Relaxed crystal structures

NaRu(PO4)2 (R-3), relaxed in r2SCAN:
{"group": "R-3", "cell": {"a": 4.735, "c": 23.453}, "sites": [["Na", "3a", 0, 0, 0], ["Ru", "3b", 0, 0, 0.5], ["P", "6c", 0, 0, 0.2397], ["O", "6c", 0, 0, 0.3029], ["O", "18f", 0.015, 0.374, 0.8818]]}

RbLaRu2O7 (P4/mmm), relaxed in r2SCAN:
{"group": "P4/mmm", "cell": {"a": 3.855, "c": 10.623}, "sites": [["La", "1a", 0, 0, 0], ["Rb", "1b", 0, 0, 0.5], ["Ru", "2h", 0.5, 0.5, 0.1999], ["O", "1c", 0.5, 0.5, 0], ["O", "4i", 0, 0.5, 0.1693], ["O", "2h", 0.5, 0.5, 0.3671]]}

RuO(PO4) (P4/n), relaxed in r2SCAN:
{"group": "P4/n", "origin": 2, "cell": {"a": 6.273, "c": 3.763}, "sites": [["Ru", "2c", 0.25, 0.25, 0.2927], ["P", "2b", 0.25, 0.75, 0.5], ["O", "2c", 0.25, 0.25, 0.7775], ["O", "8g", 0.3095, 0.9437, 0.2706]]}

CsRuSiO5 (P4/nmm), relaxed in r2SCAN:
{"group": "P4/nmm", "origin": 2, "cell": {"a": 6.369, "c": 7.576}, "sites": [["Si", "2a", 0.75, 0.25, 0], ["Cs", "2b", 0.75, 0.25, 0.5], ["Ru", "2c", 0.25, 0.25, 0.1595], ["O", "2c", 0.25, 0.25, 0.3919], ["O", "8i", 0.25, 0.551, 0.1332]]}
